Relaxed structures: Fm-3m Pd(100) on Cmc21 Sr2Nb2O7(010)

6 cells of Pd(100) on 2 of Sr2Nb2O7(010), with [001] along [100]; the film is strained by +1.6% and −2.3% in the plane and +0.8% along its normal. The learned potential PET-MAD placed the film on the substrate, for up to three pairs of terminations. DFT then relaxed up to 6 Å on each side of the interface, with the rest of the substrate held and the rest of the film rigid, and the same atoms of each slab alone.

The interface (Nb16O56Pd36Sr16), relaxed in r2SCAN+rVV10:
124
Lattice="3.9609 0 0 0 11.4264 0 0 0 50.4" pbc="T T F"
O 0.002 1.044 6.96
O 0.002 6.757 6.96
O 0.003 3.892 7.338
O 0.003 9.605 7.338
Sr 1.982 2.408 7.649
Sr 1.982 8.121 7.649
Nb 0.004 5.456 8.231
Nb 0.004 11.169 8.231
O 1.982 5.666 8.613
O 1.982 11.379 8.613
O 0.002 1.749 9.64
O 0.002 7.462 9.64
O 0.002 4.607 10.185
O 0.002 10.32 10.185
Nb 0.012 2.877 11.096
Nb 0.012 8.59 11.096
Sr 1.985 0.021 11.248
Sr 1.985 5.734 11.248
O 1.982 2.993 11.33
O 1.982 8.706 11.33
O 0 1.424 12.437
O 0 7.137 12.437
O 0 4.28 12.853
O 0 9.994 12.853
O 1.98 0.142 13.948
O 1.98 5.855 13.948
Sr 1.98 2.875 14.022
Sr 1.98 8.588 14.022
Nb 0 0.006 14.199
Nb 0 5.72 14.199
O 0 1.74 15.117
O 0 7.453 15.117
O 0 4.558 15.619
O 0 10.271 15.619
O 1.98 2.883 16.672
O 1.98 8.596 16.672
Nb 0 2.689 16.974
Nb 0 8.402 16.974
O 0 1.18 17.986
O 0 6.893 17.986
Sr 1.98 5.352 18.142
Sr 1.98 11.065 18.142
O 0 3.9 18.387
O 0 9.613 18.387
O 1.98 1.043 20.228
O 1.98 6.756 20.228
Sr 0 2.495 20.474
Sr 0 8.209 20.474
O 1.98 4.036 20.63
O 1.98 9.749 20.63
Nb 1.98 5.546 21.642
Nb 1.98 11.259 21.642
O 0 0.026 21.944
O 0 5.739 21.944
O 1.98 1.701 22.996
O 1.98 7.414 22.996
O 1.98 4.597 23.499
O 1.98 10.31 23.499
Nb 1.98 2.863 24.417
Nb 1.98 8.576 24.417
Sr 0 0.018 24.594
Sr 0 5.731 24.594
O 0 2.998 24.668
O 0 8.712 24.668
O 1.98 1.424 25.763
O 1.98 7.137 25.763
O 1.98 4.28 26.179
O 1.98 9.994 26.179
O 0 0.136 27.28
Sr 0 2.894 27.331
O 0 5.867 27.272
Sr 0 8.612 27.376
Nb 1.98 0.028 27.509
Nb 1.98 5.752 27.511
O 1.98 1.772 28.381
O 1.98 7.461 28.46
O 1.98 4.618 28.965
O 1.98 10.301 28.95
O 0 2.893 29.94
O 0 8.585 30.009
Nb 1.98 2.672 30.286
Nb 1.98 8.402 30.369
Sr 3.96 5.345 31.049
Sr 3.961 11.079 31.036
O 1.98 1.076 31.097
O 1.98 6.849 31.313
O 1.98 3.912 31.666
O 1.98 9.697 31.679
Pd 1.972 3.133 33.732
Pd 1.972 6.876 33.744
Pd 1.972 10.709 33.723
Pd 3.953 1.21 33.828
Pd 3.953 8.768 33.842
Pd 3.953 5.015 33.981
Pd 1.972 1.188 35.712
Pd 3.953 10.718 35.748
Pd 3.953 3.071 35.797
Pd 1.972 5.019 35.824
Pd 3.953 6.939 35.812
Pd 1.972 8.81 35.762
Pd 3.953 1.18 37.71
Pd 1.972 3.078 37.739
Pd 3.953 5 37.73
Pd 3.953 8.842 37.721
Pd 1.972 10.73 37.724
Pd 1.972 6.928 37.759
Pd 1.972 1.199 39.684
Pd 3.952 3.103 39.684
Pd 1.972 5.008 39.684
Pd 3.952 6.912 39.684
Pd 1.972 8.817 39.684
Pd 3.952 10.721 39.684
Pd 3.948 1.195 41.631
Pd 1.967 3.099 41.631
Pd 3.948 5.004 41.631
Pd 1.967 6.908 41.631
Pd 3.948 8.812 41.631
Pd 1.967 10.717 41.631
Pd 1.966 1.195 43.567
Pd 3.947 3.099 43.567
Pd 1.966 5.004 43.567
Pd 3.947 6.908 43.567
Pd 1.966 8.813 43.567
Pd 3.947 10.717 43.567

The strained slab of Fm-3m Pd(100) alone (Pd36), relaxed in r2SCAN+rVV10:
36
Lattice="3.9609 0 0 0 11.4264 0 0 0 23.04" pbc="T T F"
Pd 3.95 1.238 6.643
Pd 1.969 3.143 6.645
Pd 3.95 5.048 6.645
Pd 1.971 6.95 6.643
Pd 3.952 8.855 6.644
Pd 1.969 10.76 6.643
Pd 1.969 1.238 8.59
Pd 3.95 3.142 8.59
Pd 1.97 5.047 8.591
Pd 3.951 6.952 8.591
Pd 1.97 8.855 8.59
Pd 3.95 10.76 8.59
Pd 3.95 1.238 10.541
Pd 1.97 3.142 10.54
Pd 3.951 5.046 10.54
Pd 1.97 6.951 10.541
Pd 3.951 8.856 10.54
Pd 1.97 10.759 10.54
Pd 1.97 1.237 12.489
Pd 3.95 3.141 12.489
Pd 1.97 5.046 12.489
Pd 3.95 6.95 12.489
Pd 1.97 8.855 12.489
Pd 3.95 10.759 12.489
Pd 3.946 1.233 14.436
Pd 1.965 3.137 14.436
Pd 3.946 5.042 14.436
Pd 1.965 6.946 14.436
Pd 3.946 8.851 14.436
Pd 1.965 10.755 14.436
Pd 1.964 1.233 16.373
Pd 3.945 3.137 16.373
Pd 1.964 5.042 16.373
Pd 3.945 6.946 16.373
Pd 1.964 8.851 16.373
Pd 3.945 10.755 16.373
